Relaxed structures: P63/mmc TaS2(0001) on Pm-3m BaSnO3(100)

9 cells of TaS2(0001) on 5 of BaSnO3(100), with [1-100] along [011]; the film is strained by +1.4% and −2.5% in the plane and +0.3% along its normal. The learned potential PET-MAD placed the film on the substrate, for up to three pairs of terminations. DFT then relaxed up to 6 Å on each side of the interface, with the rest of the substrate held and the rest of the film rigid, and the same atoms of each slab alone.

The interface (25 Ba, 75 O, 36 S, 25 Sn and 18 Ta atoms), relaxed in r2SCAN+rVV10:
179
Lattice="4.1233 4.1233 0 -12.3698 8.2465 0 0 0 44.8" pbc="T T F"
Sn -2.063 2.06 7.085
O -0.001 2.059 7.066
Sn 2.06 2.06 7.085
O -6.182 4.121 7.066
O -2.059 4.122 7.066
O 2.064 4.122 7.066
O -8.248 6.182 7.066
Sn -6.187 6.184 7.085
O -4.124 6.182 7.066
Sn -2.063 6.184 7.085
O -0.001 6.182 7.066
O -10.306 8.245 7.066
O -6.182 8.245 7.066
O -8.248 10.306 7.066
Sn -6.187 10.307 7.085
O -2.062 2.061 9.111
O 2.062 2.061 9.111
Ba -4.125 4.12 9.057
Ba -0.002 4.12 9.057
Ba 4.122 4.12 9.057
O -6.185 6.184 9.111
O -2.062 6.184 9.111
Ba -8.248 8.243 9.057
Ba -4.125 8.243 9.057
O -6.185 10.307 9.111
Sn -2.061 2.06 11.173
O 0.001 2.061 11.167
O -6.183 4.122 11.168
O -2.059 4.122 11.168
O 2.064 4.122 11.168
O -8.246 6.184 11.167
Sn -6.184 6.183 11.173
O -4.123 6.185 11.167
Sn -2.061 6.183 11.173
O 0.001 6.184 11.167
O -10.306 8.245 11.168
O -6.183 8.245 11.168
Sn -10.307 10.306 11.173
O -8.246 10.308 11.167
Sn -6.184 10.306 11.173
Ba 0 0 13.227
O -2.062 2.062 13.227
O 2.062 2.062 13.227
Ba -4.123 4.123 13.227
Ba 0 4.123 13.227
O -6.185 6.185 13.227
O -2.062 6.185 13.227
Ba -8.246 8.246 13.227
Ba -4.123 8.246 13.227
O -6.185 10.308 13.227
Sn -2.062 2.062 15.289
O 0 2.062 15.289
Sn 2.062 2.062 15.289
O -6.185 4.123 15.289
O -2.062 4.123 15.289
O 2.062 4.123 15.289
O -8.247 6.185 15.289
Sn -6.185 6.185 15.289
O -4.123 6.185 15.289
Sn -2.062 6.185 15.289
O 0 6.185 15.289
O -10.308 8.246 15.289
O -6.185 8.246 15.289
O -8.246 10.308 15.289
Sn -6.185 10.308 15.289
Ba 0 0 17.351
O -2.062 2.062 17.351
O 2.062 2.062 17.351
Ba -4.123 4.123 17.351
Ba 0 4.123 17.351
O -6.185 6.185 17.351
O -2.062 6.185 17.351
Ba -8.246 8.246 17.351
Ba -4.123 8.246 17.351
O -6.185 10.308 17.351
Sn -2.062 2.062 19.412
O 0 2.062 19.412
Sn 2.062 2.062 19.412
O -6.185 4.123 19.412
O -2.062 4.123 19.412
O 2.062 4.123 19.412
O -8.247 6.185 19.412
Sn -6.185 6.185 19.412
O -4.123 6.185 19.412
Sn -2.062 6.185 19.412
O 0 6.185 19.412
O -10.308 8.246 19.412
O -6.185 8.246 19.412
O -8.246 10.308 19.412
Sn -6.185 10.308 19.412
Ba 0 0.002 21.471
O -2.064 2.062 21.466
O 2.066 2.067 21.465
Ba -4.122 4.124 21.472
Ba 0 4.125 21.472
O -6.182 6.19 21.466
O -2.06 6.185 21.466
Ba -8.246 8.247 21.471
Ba -4.122 8.247 21.472
O -6.188 10.305 21.466
Sn -2.061 2.063 23.543
O 0.001 2.061 23.499
Sn 2.065 2.066 23.541
O -6.187 4.125 23.503
O -2.056 4.126 23.508
O 2.06 4.125 23.516
O -8.245 6.19 23.5
Sn -6.182 6.188 23.542
O -4.122 6.183 23.511
Sn -2.06 6.187 23.543
O 0.002 6.191 23.513
O -10.307 8.249 23.497
O -6.181 8.249 23.519
O -8.245 10.31 23.519
Sn -6.185 10.309 23.542
Ba 0.02 0.023 25.538
Ba -4.124 4.131 25.539
Ba -0.006 4.116 25.539
Ba -8.265 8.235 25.537
Ba -4.109 8.262 25.538
O 2.047 2.048 25.56
O -2.045 2.075 25.562
O -6.191 6.175 25.561
O -2.058 6.192 25.562
O -6.161 10.332 25.561
S -0.224 2.305 28.54
S -2.503 4.594 28.544
S 0.693 5.526 28.547
S -8.015 5.979 28.539
S -1.602 7.803 28.546
S -10.299 8.259 28.537
S -7.085 9.183 28.549
S 2.978 3.219 28.551
S -4.805 6.881 28.55
Ta 0.23 0.467 30.108
Ta -2.063 2.756 30.114
Ta 1.141 3.679 30.111
Ta -4.348 5.045 30.113
Ta -1.147 5.963 30.115
Ta -6.646 7.34 30.113
Ta -3.439 8.26 30.111
Ta -8.931 9.627 30.111
Ta -5.729 10.546 30.114
S -0.218 2.307 31.657
S 2.985 3.225 31.657
S -2.509 4.6 31.661
S 0.696 5.518 31.662
S -8.008 5.976 31.66
S -4.801 6.889 31.659
S -1.598 7.809 31.66
S -10.3 8.267 31.657
S -7.091 9.183 31.661
S 1.663 1.906 34.629
S -3.835 3.28 34.629
S -0.628 4.197 34.629
S 2.579 5.113 34.629
S -6.126 5.571 34.629
S -2.919 6.487 34.629
S -8.416 7.862 34.629
S -5.21 8.778 34.629
S -7.5 11.069 34.629
Ta 0.296 0.539 36.18
Ta -1.995 2.83 36.18
Ta 1.212 3.746 36.18
Ta -4.286 5.121 36.18
Ta -1.079 6.037 36.18
Ta -6.576 7.411 36.18
Ta -3.369 8.328 36.18
Ta -8.867 9.702 36.18
Ta -5.66 10.618 36.18
S 1.661 1.904 37.747
S -3.837 3.278 37.747
S -0.63 4.195 37.747
S 2.577 5.111 37.747
S -6.127 5.569 37.747
S -2.92 6.485 37.747
S -8.418 7.86 37.747
S -5.211 8.776 37.747
S -7.502 11.067 37.747

The strained slab of P63/mmc TaS2(0001) alone (36 S and 18 Ta atoms), relaxed in r2SCAN+rVV10:
54
Lattice="4.1233 4.1233 0 -12.3698 8.2465 0 0 0 22.4" pbc="T T F"
S -0.217 2.33 6.593
S 2.991 3.245 6.593
S -2.508 4.619 6.594
S 0.699 5.536 6.593
S -8.005 5.994 6.593
S -4.799 6.911 6.593
S -1.591 7.827 6.593
S -10.297 8.284 6.594
S -7.089 9.201 6.593
Ta 0.231 0.487 8.155
Ta -2.058 2.774 8.155
Ta 1.15 3.693 8.155
Ta -4.349 5.068 8.155
Ta -1.144 5.983 8.155
Ta -6.641 7.358 8.155
Ta -3.433 8.273 8.155
Ta -8.932 9.647 8.155
Ta -5.723 10.564 8.155
S -0.216 2.331 9.709
S 2.991 3.246 9.709
S -2.507 4.62 9.708
S 0.699 5.537 9.709
S -8.005 5.995 9.709
S -4.798 6.912 9.709
S -1.591 7.828 9.709
S -10.296 8.285 9.709
S -7.089 9.202 9.709
S 1.644 1.917 12.692
S -3.854 3.292 12.692
S -0.647 4.208 12.692
S 2.56 5.124 12.692
S -6.144 5.582 12.692
S -2.937 6.499 12.692
S -8.435 7.873 12.692
S -5.228 8.789 12.692
S -7.519 11.08 12.692
Ta 0.277 0.55 14.243
Ta -2.014 2.841 14.243
Ta 1.193 3.757 14.243
Ta -4.304 5.132 14.243
Ta -1.097 6.048 14.243
Ta -6.595 7.423 14.243
Ta -3.388 8.339 14.243
Ta -8.886 9.713 14.243
Ta -5.679 10.63 14.243
S 1.643 1.915 15.81
S -3.855 3.289 15.81
S -0.648 4.206 15.81
S 2.559 5.122 15.81
S -6.146 5.58 15.81
S -2.939 6.497 15.81
S -8.437 7.871 15.81
S -5.23 8.787 15.81
S -7.52 11.078 15.81

The interface (25 Ba, 75 O, 36 S, 25 Sn and 18 Ta atoms), relaxed in r2SCAN+rVV10:
179
Lattice="4.1233 4.1233 0 -12.3698 8.2465 0 0 0 44.8" pbc="T T F"
O -2.065 2.06 7.183
O 2.059 2.06 7.183
O -6.188 6.183 7.183
O -2.065 6.183 7.183
O -6.188 10.307 7.183
Ba -4.122 4.122 7.307
Ba 0.001 4.122 7.307
Ba -12.368 8.245 7.307
Ba -8.245 8.245 7.307
Ba -4.122 8.245 7.307
Sn -2.063 2.059 9.222
O 0 2.06 9.244
Sn 2.061 2.059 9.222
O -2.061 4.122 9.244
O 2.062 4.122 9.244
O -8.246 6.183 9.244
Sn -6.186 6.183 9.222
O -4.123 6.183 9.244
Sn -2.063 6.183 9.222
O 0 6.183 9.244
O -10.308 8.245 9.244
O -6.184 8.245 9.244
O -2.061 8.245 9.244
O -8.247 10.306 9.244
Sn -6.186 10.306 9.222
O -2.063 2.062 11.293
O 2.061 2.062 11.293
Ba -4.126 4.12 11.322
Ba -0.003 4.12 11.322
Ba 4.121 4.12 11.322
O -6.186 6.185 11.293
O -2.063 6.185 11.293
Ba -8.249 8.244 11.322
Ba -4.126 8.244 11.322
O -6.186 10.309 11.293
Sn -2.062 2.062 13.356
O 0 2.062 13.356
Sn 2.062 2.062 13.356
O -6.185 4.123 13.356
O -2.062 4.123 13.356
O 2.062 4.123 13.356
O -8.247 6.185 13.356
Sn -6.185 6.185 13.356
O -4.123 6.185 13.356
Sn -2.062 6.185 13.356
O 0 6.185 13.356
O -10.308 8.246 13.356
O -6.185 8.246 13.356
O -8.246 10.308 13.356
Sn -6.185 10.308 13.356
Ba 0 0 15.418
O -2.062 2.062 15.418
O 2.062 2.062 15.418
Ba -4.123 4.123 15.418
Ba 0 4.123 15.418
O -6.185 6.185 15.418
O -2.062 6.185 15.418
Ba -8.246 8.246 15.418
Ba -4.123 8.246 15.418
O -6.185 10.308 15.418
Sn -2.062 2.062 17.48
O 0 2.062 17.48
Sn 2.062 2.062 17.48
O -6.185 4.123 17.48
O -2.062 4.123 17.48
O 2.062 4.123 17.48
O -8.247 6.185 17.48
Sn -6.185 6.185 17.48
O -4.123 6.185 17.48
Sn -2.062 6.185 17.48
O 0 6.185 17.48
O -10.308 8.246 17.48
O -6.185 8.246 17.48
O -8.246 10.308 17.48
Sn -6.185 10.308 17.48
Ba 0 0 19.541
O -2.062 2.062 19.541
O 2.062 2.062 19.541
Ba -4.123 4.123 19.541
Ba 0 4.123 19.541
O -6.185 6.185 19.541
O -2.062 6.185 19.541
Ba -8.246 8.246 19.541
Ba -4.123 8.246 19.541
O -6.185 10.308 19.541
Sn -2.062 2.063 21.6
O 0.001 2.061 21.601
O -6.185 4.123 21.596
O -2.061 4.124 21.587
O 2.061 4.123 21.607
O -8.247 6.185 21.608
Sn -6.183 6.185 21.6
O -4.123 6.186 21.586
Sn -2.062 6.184 21.591
O 0 6.185 21.596
O -10.307 8.246 21.586
O -6.185 8.248 21.602
Sn -10.306 10.306 21.597
O -8.247 10.309 21.587
Sn -6.187 10.31 21.597
O -2.073 6.176 23.645
Ba 0 0.001 23.689
O -2.065 2.084 23.659
Ba -4.123 4.123 23.684
Ba 0.001 4.122 23.682
O -6.162 6.179 23.66
Ba -8.246 8.246 23.689
Ba -4.125 8.248 23.683
O -10.29 10.284 23.657
O -6.208 10.328 23.657
O 0.003 2.049 25.648
O 2.054 4.126 25.629
O -8.244 6.177 25.629
O -6.198 8.249 25.646
Sn -2.059 2.059 25.698
Sn 2.055 2.07 25.686
O -6.175 4.119 25.664
O -2.064 4.127 25.692
Sn -6.188 6.189 25.698
O -4.119 6.184 25.695
Sn -2.061 6.185 25.664
O -0.004 6.193 25.66
O -10.294 8.245 25.715
O -8.248 10.323 25.713
Sn -6.176 10.301 25.688
S -1.841 1.883 28.474
S 1.412 2.761 28.468
S -4.087 4.188 28.47
S -0.895 5.085 28.466
S -6.391 6.433 28.475
S -3.193 7.384 28.467
S -8.662 8.751 28.476
S -5.516 9.689 28.467
S -7.772 11.985 28.476
Ta -0.454 3.265 30.007
Ta 2.774 4.12 30.024
Ta -5.921 4.566 30.035
Ta -2.712 5.565 30.045
Ta 0.412 6.48 30.034
Ta -8.279 6.929 30.023
Ta -5.014 7.824 30.008
Ta -10.494 9.181 30.05
Ta -7.344 10.152 30.05
S -1.816 1.883 31.536
S -6.393 6.46 31.537
S 1.382 2.794 31.571
S -4.088 4.187 31.609
S -0.887 5.068 31.599
S -3.209 7.39 31.6
S -8.663 8.743 31.615
S -5.483 9.66 31.57
S -7.779 11.984 31.615
S 0.073 1.482 34.556
S -2.218 3.773 34.556
S 0.989 4.689 34.556
S -7.716 5.147 34.556
S -4.509 6.064 34.556
S -1.302 6.98 34.556
S -10.006 7.438 34.556
S -6.799 8.354 34.556
S -9.09 10.645 34.556
Ta -3.585 2.406 36.107
Ta -0.378 3.322 36.107
Ta 2.829 4.239 36.107
Ta -5.875 4.697 36.107
Ta -2.668 5.613 36.107
Ta -8.166 6.988 36.107
Ta -4.959 7.904 36.107
Ta -10.457 9.278 36.107
Ta -7.25 10.194 36.107
S 0.071 1.48 37.674
S -2.219 3.771 37.674
S 0.988 4.687 37.674
S -7.717 5.145 37.674
S -4.51 6.061 37.674
S -1.303 6.978 37.674
S -10.008 7.436 37.674
S -6.801 8.352 37.674
S -9.092 10.643 37.674
